Relaxed structures: YTaCo4B4

One point defect at a time was put into YTaCo4B4: B vacancy (5-fold site); Co vacancy; Ta vacancy. The perfect cell has 40 atoms. Its lattice was held, and the atoms relaxed.

YTaCo4B4 (P4/mmm), relaxed in r2SCAN:
{"group": "P4/mmm", "cell": {"a": 3.448, "c": 8.89}, "sites": [["B", "2g", 0, 0, 0.3951], ["B", "2h", 0.5, 0.5, 0.1608], ["Co", "4i", 0, 0.5, 0.2694], ["Ta", "1d", 0.5, 0.5, 0.5], ["Y", "1a", 0, 0, 0]]}

YTaCo4B4 (P4/mmm), relaxed in PBEsol:
{"group": "P4/mmm", "cell": {"a": 3.43, "c": 8.817}, "sites": [["B", "2g", 0, 0, 0.3948], ["B", "2h", 0.5, 0.5, 0.1545], ["Co", "4i", 0, 0.5, 0.2673], ["Ta", "1d", 0.5, 0.5, 0.5], ["Y", "1a", 0, 0, 0]]}

A neutral B vacancy (5-fold site) in YTaCo4B4 (P4/mmm), 40-atom cell, relaxed in r2SCAN:
{"group": "I4mm", "cell": {"a": 6.895, "c": 17.78}, "sites": [["B", "2a", 0, 0, 0.3066], ["B", "2a", 0, 0, 0.6976], ["B", "2a", 0, 0, 0.8021], ["B", "4b", 0, 0.5, 0.1975], ["B", "4b", 0, 0.5, 0.3023], ["B", "8c", 0.2491, 0.2491, 0.0823], ["B", "8c", 0.2499, 0.2499, 0.9189], ["Co", "8d", 0, 0.2491, 0.6347], ["Co", "8d", 0, 0.2496, 0.3639], ["Co", "8d", 0, 0.2499, 0.8648], ["Co", "8d", 0, 0.2501, 0.1355], ["Ta", "8c", 0.2482, 0.2482, 0.7486], ["Y", "2a", 0, 0, 0.0003], ["Y", "2a", 0, 0, 0.5004], ["Y", "4b", 0, 0.5, 0.0006]]}

A neutral B vacancy (5-fold site) in YTaCo4B4 (P4/mmm), 40-atom cell, relaxed in PBEsol:
{"group": "I4mm", "cell": {"a": 6.86, "c": 17.633}, "sites": [["B", "2a", 0, 0, 0.3056], ["B", "2a", 0, 0, 0.6975], ["B", "2a", 0, 0, 0.8024], ["B", "4b", 0, 0.5, 0.1973], ["B", "4b", 0, 0.5, 0.3026], ["B", "8c", 0.2495, 0.2495, 0.0786], ["B", "8c", 0.2499, 0.2499, 0.4222], ["Co", "8d", 0, 0.2485, 0.1346], ["Co", "8d", 0, 0.2494, 0.6337], ["Co", "8d", 0, 0.2496, 0.365], ["Co", "8d", 0, 0.2501, 0.866], ["Ta", "8c", 0.2482, 0.2482, 0.7489], ["Y", "2a", 0, 0, 0.5003], ["Y", "2a", 0, 0, 0.9999], ["Y", "4b", 0, 0.5, 0.0007]]}

A neutral Co vacancy in YTaCo4B4 (P4/mmm), 40-atom cell, relaxed in r2SCAN:
{"group": "Imm2", "cell": {"a": 6.895, "b": 6.895, "c": 17.78}, "sites": [["B", "4c", 0.2464, 0, 0.9477], ["B", "4c", 0.2482, 0, 0.5522], ["B", "4c", 0.2489, 0, 0.4479], ["B", "4c", 0.2499, 0.5, 0.5517], ["B", "4d", 0, 0.2484, 0.338], ["B", "4d", 0, 0.2496, 0.1674], ["B", "4d", 0, 0.252, 0.8289], ["B", "4d", 0, 0.2533, 0.6697], ["Co", "2a", 0, 0, 0.115], ["Co", "2a", 0, 0, 0.6178], ["Co", "2a", 0, 0, 0.8833], ["Co", "2b", 0, 0.5, 0.1157], ["Co", "2b", 0, 0.5, 0.387], ["Co", "2b", 0, 0.5, 0.6127], ["Co", "2b", 0, 0.5, 0.8853], ["Co", "8e", 0.2489, 0.2503, 0.6146], ["Co", "8e", 0.2498, 0.2509, 0.8847], ["Ta", "4d", 0, 0.2321, 0.4957], ["Ta", "4d", 0, 0.2487, 0.0004], ["Y", "4c", 0.2476, 0, 0.2517], ["Y", "4c", 0.2481, 0.5, 0.2499]]}

A neutral Co vacancy in YTaCo4B4 (P4/mmm), 40-atom cell, relaxed in PBEsol:
{"group": "Imm2", "cell": {"a": 6.86, "b": 6.86, "c": 17.633}, "sites": [["B", "4c", 0.2471, 0.5, 0.9474], ["B", "4c", 0.248, 0.5, 0.5523], ["B", "4c", 0.2495, 0, 0.5518], ["B", "4c", 0.2498, 0.5, 0.4482], ["B", "4d", 0, 0.2469, 0.6735], ["B", "4d", 0, 0.2478, 0.8251], ["B", "4d", 0, 0.2507, 0.17], ["B", "4d", 0, 0.2515, 0.3349], ["Co", "2a", 0, 0, 0.1167], ["Co", "2a", 0, 0, 0.3855], ["Co", "2a", 0, 0, 0.6141], ["Co", "2a", 0, 0, 0.884], ["Co", "2b", 0, 0.5, 0.1157], ["Co", "2b", 0, 0.5, 0.6188], ["Co", "2b", 0, 0.5, 0.8824], ["Co", "8e", 0.2487, 0.2497, 0.6157], ["Co", "8e", 0.2498, 0.2479, 0.8836], ["Ta", "4d", 0, 0.251, 0.0004], ["Ta", "4d", 0, 0.2647, 0.4961], ["Y", "4c", 0.247, 0.5, 0.2513], ["Y", "4c", 0.2479, 0, 0.25]]}

A neutral Ta vacancy in YTaCo4B4 (P4/mmm), 40-atom cell, relaxed in r2SCAN:
{"group": "I4/mmm", "cell": {"a": 6.895, "c": 17.78}, "sites": [["B", "4e", 0, 0, 0.1716], ["B", "4e", 0, 0, 0.3341], ["B", "8g", 0, 0.5, 0.166], ["B", "16m", 0.2459, 0.2459, 0.0523], ["Co", "16n", 0, 0.2474, 0.3885], ["Co", "16n", 0, 0.2481, 0.1156], ["Ta", "2a", 0, 0, 0], ["Ta", "4c", 0, 0.5, 0], ["Y", "8f", 0.25, 0.25, 0.25]]}

A neutral Ta vacancy in YTaCo4B4 (P4/mmm), 40-atom cell, relaxed in PBEsol:
{"group": "I4/mmm", "cell": {"a": 6.86, "c": 17.633}, "sites": [["B", "4e", 0, 0, 0.1749], ["B", "4e", 0, 0, 0.3304], ["B", "8g", 0, 0.5, 0.1686], ["B", "16m", 0.2457, 0.2457, 0.0525], ["Co", "16n", 0, 0.2472, 0.3875], ["Co", "16n", 0, 0.2478, 0.1166], ["Ta", "2a", 0, 0, 0], ["Ta", "4c", 0, 0.5, 0], ["Y", "8f", 0.25, 0.25, 0.25]]}
